Relaxed point defects in Mg6NbSb2N9 (C2/m)

Each is one defect in a periodic cell, named by the atoms that it adds and removes. Nearby atoms may have rearranged, and its site needn't be the most stable one. Unless it was free, the lattice is the bulk crystal's, which may come from another functional.

One N vacancy (Mg24N35Nb4Sb8, charge +2, atomic moments summing to 0.5 μB), loosely relaxed in r2SCAN+rVV10:
71
Lattice="-8.0491 -4.6501 0.0001 8.0491 -4.6501 -0.0001 1.7693 0 10.1528" pbc="T T T"
N 3.577 -6.263 1.336
N -1.824 -6.248 1.329
N 6.323 -4.653 1.305
N -4.351 -4.61 1.31
N 0.922 -4.622 1.319
N 3.525 -3.029 1.316
N 0.854 -1.627 1.315
N 0.874 -7.695 1.353
Sb -0.907 -7.751 2.546
Nb -3.567 -6.17 2.487
Sb 1.753 -6.171 2.492
Mg -6.292 -4.684 2.524
Mg 4.464 -4.632 2.526
Sb 1.8 -3.078 2.533
Mg -0.865 -4.721 2.63
Sb -0.896 -1.539 2.558
Nb -3.757 -3.088 2.715
N 0.044 -6.284 3.743
N 5.382 -6.275 3.728
N 2.586 -4.665 3.734
N 7.972 -4.671 3.733
N -2.743 -4.605 3.723
N 0.005 -3.064 3.723
N 5.411 -3.039 3.731
N 2.715 -1.615 3.732
N 2.69 -7.729 3.782
Mg 0.861 -7.785 5.108
Mg -1.824 -6.181 5.087
Mg 3.552 -6.131 5.146
Mg -4.485 -4.707 5.137
Mg 0.895 -4.655 5.102
Mg 6.265 -4.639 5.063
Mg -1.813 -3.136 5.093
Mg 3.599 -3.116 5.062
Mg 0.883 -1.534 5.089
N -0.934 -7.686 6.398
N -3.63 -6.255 6.389
N 1.761 -6.258 6.42
N -6.221 -4.653 6.412
N -0.822 -4.657 6.413
N 4.549 -4.655 6.374
N 1.75 -3.052 6.42
N -3.637 -3.05 6.407
N -0.945 -1.626 6.413
Sb 2.673 -7.746 7.623
Sb -0.009 -6.211 7.617
Nb 5.347 -6.193 7.591
Mg -2.697 -4.656 7.604
Mg 2.677 -4.653 7.615
Mg 8.034 -4.654 7.606
Sb -0.01 -3.095 7.638
Nb 5.364 -3.127 7.584
Sb 2.672 -1.556 7.592
N 0.897 -7.694 8.813
N -1.76 -6.262 8.801
N 3.607 -6.268 8.822
N -4.562 -4.655 8.819
N 6.147 -4.634 8.816
N 3.615 -3.033 8.792
N 0.817 -4.632 8.861
N -1.733 -3.039 8.861
N 0.894 -1.622 8.851
Mg -0.98 -4.746 10.04
Mg 1.921 -3.13 10.05
Mg -3.562 -6.172 10.111
Mg 1.765 -6.179 10.137
Mg 7.069 -6.067 10.085
Mg 4.448 -4.646 10.14
Mg -3.542 -3.125 10.148
Mg 7.111 -3.122 10.127
Mg 1.766 -0.001 10.132

One Mg vacancy (Mg23N36Nb4Sb8, charge -2), loosely relaxed in r2SCAN+rVV10:
71
Lattice="-8.0491 -4.6501 0.0001 8.0491 -4.6501 -0.0001 1.7693 0 10.1528" pbc="T T T"
Mg 0 -6.199 0.018
Mg 0.002 -3.11 0.015
Mg -0.003 -0.004 0.007
N 0.858 -7.694 1.335
N -1.821 -6.273 1.331
N 3.514 -6.247 1.315
N -4.403 -4.654 1.28
N 0.941 -4.658 1.34
N 6.32 -4.658 1.337
N 3.51 -3.069 1.316
N -1.822 -3.037 1.332
N 0.86 -1.618 1.334
Nb -3.579 -6.181 2.539
Sb 1.776 -6.22 2.526
Mg -6.256 -4.654 2.509
Mg -0.912 -4.652 2.533
Nb -3.592 -3.105 2.52
Sb 1.785 -3.088 2.522
Sb -0.915 -7.772 2.593
Mg 4.481 -4.65 2.564
Sb -0.913 -1.536 2.594
N 2.704 -7.683 3.739
N 5.373 -6.327 3.689
N 2.598 -4.653 3.749
N 8.064 -4.652 3.681
N 0.012 -3.052 3.749
N 5.368 -2.978 3.69
N 2.706 -1.626 3.738
N 0.011 -6.252 3.75
N -2.788 -4.655 3.764
Mg 3.64 -3.154 5.044
Mg 0.825 -7.811 5.081
Mg -1.818 -6.194 5.063
Mg 3.643 -6.16 5.05
Mg -4.503 -4.655 5.084
Mg 0.897 -4.654 5.1
Mg -1.827 -3.111 5.063
Mg 0.823 -1.499 5.083
N -3.632 -6.266 6.389
N 1.752 -6.255 6.418
N -6.217 -4.658 6.405
N -0.818 -4.658 6.417
N 4.484 -4.655 6.44
N -3.635 -3.051 6.391
N 1.75 -3.056 6.421
N -0.915 -7.623 6.459
N -0.917 -1.687 6.458
Nb 5.405 -6.14 7.503
Nb 5.397 -3.158 7.484
Sb 2.68 -7.729 7.611
Mg -2.686 -4.652 7.625
Mg 8.026 -4.654 7.584
Sb 2.673 -1.581 7.614
Sb -0.014 -6.2 7.657
Mg 2.678 -4.654 7.654
Sb -0.013 -3.11 7.656
N 0.904 -7.709 8.823
N 3.592 -6.286 8.823
N -1.753 -6.243 8.838
N -4.566 -4.653 8.805
N 6.161 -4.656 8.812
N -1.756 -3.062 8.84
N 3.591 -3.024 8.823
N 0.903 -1.596 8.823
N 0.835 -4.652 8.851
Mg -3.551 -6.2 10.12
Mg 7.101 -6.181 10.147
Mg -0.916 -4.653 10.145
Mg 4.438 -4.655 10.134
Mg -3.555 -3.114 10.116
Mg 7.091 -3.125 10.15

One interstitial N atom (Mg24N37Nb4Sb8, charge +4, atomic moments summing to 0.8 μB), loosely relaxed in r2SCAN+rVV10:
73
Lattice="-8.0491 -4.6501 0.0001 8.0491 -4.6501 -0.0001 1.7693 0 10.1528" pbc="T T T"
Mg -2.708 -4.264 0.016
Mg -5.393 -3.15 0.002
Mg -5.353 -6.184 0.062
Mg 5.12 -3.527 0.112
N 0.798 -7.671 1.314
N 3.512 -6.266 1.3
N -2.028 -6.24 1.253
N 0.896 -4.677 1.286
N -4.403 -4.639 1.325
N 6.338 -4.649 1.325
N 3.501 -3.076 1.343
N -1.822 -3.018 1.328
N 0.863 -1.604 1.345
Sb 1.744 -6.186 2.508
Mg -6.297 -4.638 2.519
Sb 1.748 -3.135 2.485
Nb -3.67 -3.036 2.538
Sb -0.908 -1.586 2.529
Sb -0.86 -7.834 2.617
Mg -0.911 -4.593 2.571
Mg 4.435 -4.636 2.574
Nb -3.749 -6.115 2.713
N 2.687 -7.678 3.726
N -0.025 -6.253 3.693
N 5.399 -6.251 3.726
N -2.769 -4.672 3.742
N 2.57 -4.645 3.723
N 0.018 -3.046 3.733
N 5.42 -3.008 3.685
N 7.994 -4.673 3.762
N 2.672 -1.593 3.773
Mg 6.273 -4.729 5.025
Mg 0.89 -4.635 5.046
Mg -1.816 -3.12 5.044
Mg 0.92 -7.781 5.06
Mg -1.811 -6.167 5.065
Mg 3.582 -6.16 5.061
Mg -4.475 -4.605 5.121
Mg 3.529 -3.138 5.073
Mg 0.882 -1.522 5.075
N 4.538 -4.615 6.317
N 1.805 -6.258 6.359
N -3.565 -6.24 6.436
N -6.183 -4.655 6.4
N -0.823 -4.665 6.439
N -3.604 -3.024 6.369
N 1.799 -3.032 6.383
N -0.925 -1.618 6.383
N -0.938 -7.642 6.461
Nb 5.306 -3.273 7.432
Sb 0.108 -6.193 7.537
Mg -2.705 -4.608 7.524
Sb 2.727 -7.763 7.568
Mg 8.054 -4.66 7.594
Mg 2.701 -4.646 7.581
Sb 0.064 -3.076 7.556
Sb 2.725 -1.55 7.619
Nb 5.429 -6.304 7.666
N 0.967 -7.713 8.741
N 3.621 -6.264 8.769
N -4.495 -4.654 8.815
N 6.143 -4.675 8.788
N 0.875 -4.604 8.765
N -1.758 -3.045 8.797
N 3.68 -3.01 8.802
N 0.922 -1.608 8.793
N -1.395 -6.233 9.337
Mg 1.908 -6.156 10.031
N -0.322 -6.267 10.129
Mg 4.393 -4.664 10.114
Mg 1.802 -3.104 10.125
Mg -0.884 -1.536 10.143
Mg 1.782 -0.009 10.125

N in place of one Mg atom (Mg23N37Nb4Sb8, charge -5), loosely relaxed in r2SCAN+rVV10:
72
Lattice="-8.0491 -4.6501 0.0001 8.0491 -4.6501 -0.0001 1.7693 0 10.1528" pbc="T T T"
N 0.878 -7.693 1.329
N -1.79 -6.269 1.315
N 3.524 -6.241 1.312
N -4.385 -4.655 1.257
N 0.949 -4.652 1.319
N 6.352 -4.654 1.343
N 3.521 -3.063 1.312
N -1.789 -3.028 1.318
N 0.882 -1.61 1.328
Nb -3.577 -6.181 2.515
Sb 1.789 -6.211 2.504
Mg -0.905 -4.65 2.526
Mg -6.241 -4.649 2.495
Nb -3.575 -3.115 2.525
Sb 1.79 -3.09 2.504
Sb -0.894 -7.77 2.581
Mg 4.5 -4.649 2.557
Sb -0.892 -1.528 2.58
N 5.387 -6.349 3.639
N 5.382 -2.949 3.638
N 2.7 -7.681 3.717
N 0.026 -6.245 3.726
N -2.782 -4.645 3.74
N 2.599 -4.647 3.717
N 8.088 -4.648 3.67
N 0.027 -3.051 3.726
N 2.703 -1.618 3.714
Mg 0.823 -7.809 5.107
Mg -1.822 -6.243 5.127
Mg 3.609 -6.201 5.058
Mg -4.471 -4.653 5.105
Mg 0.911 -4.647 5.125
Mg -1.822 -3.058 5.13
Mg 3.609 -3.101 5.054
Mg 0.822 -1.491 5.11
N 5.428 -4.654 5.883
N -3.643 -6.238 6.336
N 4.106 -4.651 6.348
N -3.646 -3.066 6.338
N -0.801 -7.615 6.449
N 1.744 -6.242 6.419
N -6.183 -4.652 6.4
N -0.819 -4.651 6.38
N 1.743 -3.054 6.417
N -0.8 -1.694 6.453
Nb 5.409 -5.971 7.504
Nb 5.408 -3.331 7.499
Sb 2.735 -7.706 7.593
Sb -0.033 -6.211 7.645
Mg -2.665 -4.651 7.592
Mg 8.079 -4.652 7.575
Sb -0.031 -3.09 7.648
Sb 2.734 -1.597 7.589
Mg 2.637 -4.65 7.697
N 0.966 -7.712 8.84
N -1.721 -6.227 8.849
N -4.526 -4.65 8.809
N 0.833 -4.648 8.843
N -1.724 -3.072 8.849
N 0.967 -1.588 8.837
N 3.564 -6.259 8.856
N 6.291 -4.65 8.928
N 3.563 -3.043 8.854
Mg -3.507 -6.209 10.055
Mg 1.791 -6.199 10.139
Mg 7.127 -6.18 10.106
Mg -6.258 -4.651 10.114
Mg 4.471 -4.653 10.108
Mg -0.909 -4.648 10.106
Mg -3.506 -3.094 10.056
Mg 1.792 -3.101 10.138
Mg 7.127 -3.12 10.101

Mg in place of one Nb atom (Mg25N36Nb3Sb8, charge -2, atomic moments summing to 0.7 μB), loosely relaxed in r2SCAN+rVV10:
72
Lattice="-8.0491 -4.6501 0.0001 8.0491 -4.6501 -0.0001 1.7693 0 10.1528" pbc="T T T"
Mg -5.306 -6.158 0.039
Mg -0.012 -6.186 0.018
Mg 5.321 -6.183 0.043
Mg -2.664 -4.69 0.031
Mg 2.694 -4.654 0.042
Mg -8.042 -4.647 0.018
Mg -5.338 -3.116 0.019
Mg 0.004 -3.119 0.018
Mg 5.324 -3.095 0.049
N 0.866 -7.705 1.336
N -1.76 -6.254 1.28
N 3.521 -6.235 1.309
N 6.336 -4.662 1.302
N -4.426 -4.589 1.272
N 0.962 -4.635 1.336
N 3.518 -3.089 1.293
N -1.818 -3.033 1.325
N 0.858 -1.604 1.326
Sb -0.959 -7.702 2.52
Mg -3.58 -6.224 2.532
Sb 1.812 -6.216 2.512
Mg -6.25 -4.667 2.541
Mg -0.915 -4.665 2.527
Mg 4.469 -4.67 2.536
Nb -3.588 -3.309 2.536
Sb 1.844 -3.05 2.553
Sb -0.927 -1.564 2.556
N 2.707 -7.684 3.748
N 0.029 -6.248 3.74
N 7.978 -4.63 3.733
N 0.02 -3.052 3.736
N 5.417 -6.234 3.757
N 2.601 -4.66 3.765
N -2.741 -4.588 3.797
N 5.414 -3.09 3.774
N 2.646 -1.603 3.789
Mg 0.883 -7.771 5.047
Mg -1.854 -6.16 5.027
Mg 3.62 -6.184 5.031
Mg -4.499 -4.694 5.04
Mg 6.244 -4.651 5.024
Mg 3.612 -3.098 5.015
Mg 0.881 -4.647 5.052
Mg -1.83 -3.113 5.051
Mg 0.896 -1.532 5.054
N -0.948 -7.676 6.407
N -3.638 -6.251 6.402
N 1.753 -6.251 6.412
N -6.218 -4.651 6.398
N -0.823 -4.649 6.414
N 4.549 -4.649 6.394
N 1.751 -3.055 6.429
N -3.642 -3.047 6.41
N -0.938 -1.616 6.41
Sb 2.667 -7.743 7.592
Sb -0.016 -6.207 7.62
Nb 5.358 -6.19 7.616
Mg -2.696 -4.651 7.61
Mg 2.674 -4.65 7.612
Mg 8.032 -4.648 7.609
Sb -0.007 -3.092 7.627
Nb 5.35 -3.134 7.604
Sb 2.669 -1.556 7.6
N 0.905 -7.702 8.79
N 3.596 -6.266 8.811
N -1.751 -6.245 8.817
N -4.57 -4.645 8.807
N 0.825 -4.644 8.824
N 6.156 -4.646 8.826
N -1.755 -3.039 8.814
N 3.605 -3.025 8.814
N 0.904 -1.598 8.808

Mg in place of one Sb atom (Mg25N36Nb4Sb7, charge -2, atomic moments summing to 0.7 μB), loosely relaxed in r2SCAN+rVV10:
72
Lattice="-8.0491 -4.6501 0.0001 8.0491 -4.6501 -0.0001 1.7693 0 10.1528" pbc="T T T"
Mg -5.33 -6.161 0.023
Mg 5.363 -6.173 0.013
Mg 2.679 -4.655 0.039
Mg 5.377 -3.159 0.029
Mg -5.356 -3.118 0
Mg 0.004 -3.121 0.021
Mg 0.005 -9.264 0.056
Mg -0.012 -6.2 0.052
N 0.939 -7.693 1.286
N 3.529 -6.252 1.337
N -1.861 -6.212 1.301
N 6.299 -4.704 1.273
N -4.415 -4.608 1.291
N 0.96 -4.639 1.325
N -1.829 -3.047 1.35
N 3.536 -3.045 1.327
N 0.871 -1.604 1.318
Nb -3.391 -6.328 2.535
Mg 4.49 -4.668 2.539
Nb -3.582 -3.219 2.457
Mg -0.862 -7.755 2.562
Sb 1.725 -6.232 2.571
Mg -0.876 -4.674 2.559
Mg -6.269 -4.642 2.55
Sb 1.795 -3.065 2.552
Sb -0.909 -1.475 2.558
N 2.619 -4.641 3.742
N -0.001 -3.039 3.725
N 2.667 -1.592 3.747
N 2.719 -7.685 3.754
N 0.048 -6.189 3.789
N 5.406 -6.224 3.761
N -2.767 -4.651 3.769
N 8.008 -4.682 3.793
N 5.332 -3.031 3.787
Mg 0.846 -7.763 5.018
Mg -1.762 -6.177 5.022
Mg 3.612 -6.181 5.036
Mg -4.507 -4.668 5.044
Mg 0.88 -4.665 5.045
Mg 6.259 -4.606 5.015
Mg -1.839 -3.112 5.047
Mg 3.567 -3.1 5.05
Mg 0.87 -1.511 5.047
N -0.945 -7.676 6.417
N -3.644 -6.251 6.412
N 1.758 -6.256 6.43
N -6.22 -4.649 6.413
N -0.829 -4.648 6.415
N 4.552 -4.642 6.394
N -3.639 -3.05 6.404
N 1.752 -3.05 6.419
N -0.945 -1.623 6.421
Sb 2.674 -7.743 7.594
Sb -0.014 -6.206 7.626
Nb 5.366 -6.171 7.615
Mg 2.673 -4.652 7.621
Mg -2.698 -4.645 7.602
Mg 8.032 -4.646 7.607
Sb -0.015 -3.098 7.62
Nb 5.335 -3.102 7.598
Sb 2.661 -1.551 7.61
N 0.899 -7.692 8.814
N -1.753 -6.251 8.818
N 3.604 -6.264 8.804
N 6.148 -4.65 8.832
N -4.57 -4.647 8.815
N 0.827 -4.645 8.825
N -1.754 -3.049 8.824
N 3.598 -3.028 8.821
N 0.9 -1.612 8.802
Mg -0.906 -4.667 10.138

Nb in place of one Mg atom (Mg23N36Nb5Sb8, charge +3), loosely relaxed in r2SCAN+rVV10:
72
Lattice="-8.0491 -4.6501 0.0001 8.0491 -4.6501 -0.0001 1.7693 0 10.1528" pbc="T T T"
Mg -5.38 -6.153 0.039
Mg -0.004 -6.169 0.004
Mg 5.359 -6.158 0.02
Mg -8.043 -4.651 0
Mg -5.383 -3.147 0.033
Mg -0.004 -3.132 0.002
Mg 5.36 -3.141 0.02
Mg 2.684 -4.654 0.057
N 0.882 -7.701 1.329
N -1.836 -6.28 1.344
N 3.544 -6.265 1.331
N -4.372 -4.651 1.302
N 0.951 -4.654 1.322
N 6.35 -4.652 1.342
N -1.837 -3.021 1.346
N 3.541 -3.041 1.336
N 0.881 -1.604 1.33
Sb -0.868 -7.734 2.52
Nb -3.587 -6.172 2.513
Sb 1.785 -6.203 2.527
Mg -6.255 -4.652 2.541
Mg -0.895 -4.651 2.534
Mg 4.466 -4.655 2.536
Nb -3.598 -3.148 2.497
Sb 1.783 -3.1 2.528
Sb -0.878 -1.567 2.524
N 2.727 -7.682 3.729
N 0.013 -6.262 3.733
N -2.785 -4.651 3.742
N 2.595 -4.648 3.738
N 0.01 -3.035 3.735
N 2.728 -1.621 3.727
N 5.444 -6.176 3.807
N 7.986 -4.648 3.755
N 5.446 -3.114 3.808
Mg 0.931 -7.77 5.042
Mg 0.874 -4.65 5.045
Mg 0.927 -1.529 5.043
Mg -1.823 -6.154 5.071
Mg 3.552 -6.202 5.056
Mg -4.487 -4.652 5.073
Mg -1.825 -3.141 5.067
Mg 3.545 -3.1 5.062
Nb 6.206 -4.644 5.186
N -0.954 -7.771 6.343
N 4.544 -4.65 6.301
N -0.954 -1.523 6.345
N -3.624 -6.27 6.414
N 1.75 -6.263 6.41
N -6.211 -4.652 6.391
N -0.831 -4.65 6.404
N -3.624 -3.034 6.414
N 1.747 -3.038 6.407
Sb 2.658 -7.765 7.586
Sb 0.016 -6.199 7.614
Mg -2.708 -4.65 7.584
Mg 8.044 -4.65 7.641
Mg 2.654 -4.65 7.597
Sb 0.018 -3.099 7.61
Sb 2.657 -1.535 7.586
Nb 5.307 -6.256 7.75
Nb 5.305 -3.047 7.753
N 0.896 -7.686 8.799
N -1.747 -6.264 8.796
N 3.595 -6.246 8.808
N -4.566 -4.648 8.822
N 0.812 -4.647 8.818
N 6.155 -4.648 8.826
N 3.594 -3.055 8.811
N -1.75 -3.03 8.795
N 0.896 -1.612 8.797
Mg -0.877 -4.65 10.137

Sb in place of one Mg atom (Mg23N36Nb4Sb9, charge +3), loosely relaxed in r2SCAN+rVV10:
72
Lattice="-8.0491 -4.6501 0.0001 8.0491 -4.6501 -0.0001 1.7693 0 10.1528" pbc="T T T"
Mg -5.379 -6.154 0.03
Mg 5.358 -6.159 0.006
Mg -5.385 -3.147 0.022
Mg 5.357 -3.137 0.01
Mg 2.68 -4.655 0.055
N 0.88 -7.709 1.345
N -1.84 -6.273 1.336
N 3.541 -6.27 1.331
N -4.374 -4.652 1.32
N 0.95 -4.654 1.319
N 6.353 -4.652 1.337
N -1.843 -3.024 1.34
N 3.537 -3.033 1.335
N 0.88 -1.595 1.345
Sb -0.881 -7.714 2.497
Nb -3.596 -6.173 2.529
Sb 1.785 -6.195 2.534
Mg -6.253 -4.651 2.549
Mg -0.9 -4.65 2.534
Mg 4.458 -4.653 2.516
Nb -3.611 -3.147 2.499
Sb 1.785 -3.108 2.532
Sb -0.887 -1.584 2.503
N 2.724 -7.682 3.731
N 0.014 -6.261 3.725
N -2.789 -4.649 3.739
N 2.603 -4.647 3.741
N 0.013 -3.035 3.726
N 2.724 -1.62 3.73
N 5.461 -6.167 3.805
N 7.95 -4.645 3.799
N 5.456 -3.12 3.802
Mg 0.875 -4.649 5.049
Mg 0.933 -7.743 5.067
Mg -1.824 -6.153 5.09
Mg 3.556 -6.192 5.082
Mg -4.484 -4.652 5.087
Sb 6.254 -4.647 5.098
Mg -1.825 -3.143 5.079
Mg 3.551 -3.11 5.091
Mg 0.932 -1.555 5.068
N -0.96 -7.751 6.342
N 4.579 -4.648 6.317
N -0.956 -1.549 6.344
N -3.63 -6.259 6.413
N 1.754 -6.258 6.417
N -6.216 -4.652 6.393
N -0.829 -4.653 6.399
N -3.63 -3.041 6.414
N 1.752 -3.047 6.415
Sb 2.664 -7.763 7.586
Sb 0.01 -6.196 7.61
Mg -2.706 -4.654 7.585
Mg 2.655 -4.651 7.594
Mg 8.032 -4.65 7.628
Sb 0.012 -3.103 7.609
Sb 2.667 -1.537 7.583
Nb 5.302 -6.243 7.741
Nb 5.301 -3.069 7.748
N 0.898 -7.683 8.796
N -1.746 -6.267 8.793
N 3.595 -6.244 8.811
N -4.566 -4.646 8.828
N 0.815 -4.647 8.815
N 6.154 -4.648 8.84
N 3.593 -3.056 8.812
N -1.75 -3.03 8.794
N 0.901 -1.613 8.794
Mg 1.771 -6.164 10.145
Mg -0.879 -4.65 10.129
Mg 1.772 -3.135 10.142
Mg 1.769 -0.001 10.142

Sb in place of one Mg atom (Mg23N36Nb4Sb9, charge +1), loosely relaxed in r2SCAN+rVV10:
72
Lattice="-8.0491 -4.6501 0.0001 8.0491 -4.6501 -0.0001 1.7693 0 10.1528" pbc="T T T"
N -4.489 -4.651 1.175
N 0.845 -7.701 1.32
N 3.551 -6.145 1.345
N 6.271 -4.655 1.333
N 3.548 -3.159 1.346
N 0.846 -1.608 1.318
N -1.834 -6.273 1.357
N 0.951 -4.655 1.353
N -1.834 -3.031 1.36
Sb 1.775 -6.241 2.515
Nb -3.579 -5.986 2.537
Mg -6.281 -4.652 2.512
Sb 4.468 -4.652 2.536
Nb -3.583 -3.317 2.535
Sb 1.777 -3.065 2.517
Sb -0.889 -7.713 2.557
Mg -0.881 -4.651 2.56
Sb -0.89 -1.588 2.556
N 2.722 -7.681 3.715
N 5.388 -6.144 3.726
N 2.665 -4.648 3.739
N 7.985 -4.648 3.719
N 5.385 -3.158 3.727
N 2.722 -1.622 3.712
N 0.042 -6.252 3.752
N 0.041 -3.045 3.754
N -2.673 -4.651 3.897
Mg 0.896 -7.779 5.084
Mg -1.827 -6.157 5.106
Mg 3.588 -6.215 5.11
Mg -4.472 -4.653 5.125
Mg 0.886 -4.653 5.101
Mg 6.3 -4.649 5.104
Mg -1.828 -3.145 5.105
Mg 3.584 -3.088 5.106
Mg 0.894 -1.523 5.085
N -0.942 -7.679 6.4
N -3.636 -6.257 6.408
N 1.762 -6.256 6.414
N -6.221 -4.654 6.391
N -0.811 -4.653 6.425
N 4.549 -4.652 6.396
N -3.639 -3.049 6.411
N 1.761 -3.05 6.414
N -0.941 -1.625 6.4
Sb 2.669 -7.748 7.606
Sb -0.014 -6.206 7.62
Nb 5.36 -6.182 7.617
Mg -2.697 -4.653 7.613
Mg 2.672 -4.653 7.621
Mg 8.033 -4.651 7.604
Sb -0.009 -3.1 7.62
Nb 5.345 -3.127 7.608
Sb 2.666 -1.554 7.605
N 0.894 -7.698 8.811
N -1.754 -6.254 8.814
N 3.598 -6.275 8.825
N 6.156 -4.651 8.829
N -4.582 -4.65 8.8
N 0.828 -4.649 8.835
N -1.757 -3.046 8.817
N 3.598 -3.028 8.825
N 0.895 -1.604 8.811
Mg -0.932 -7.738 10.115
Mg -3.564 -6.158 10.119
Mg 1.76 -6.174 10.141
Mg -6.28 -4.651 10.125
Mg -0.921 -4.65 10.099
Mg 4.405 -4.655 10.121
Mg -3.567 -3.146 10.12
Mg 1.763 -3.13 10.14
Mg -0.928 -1.565 10.12
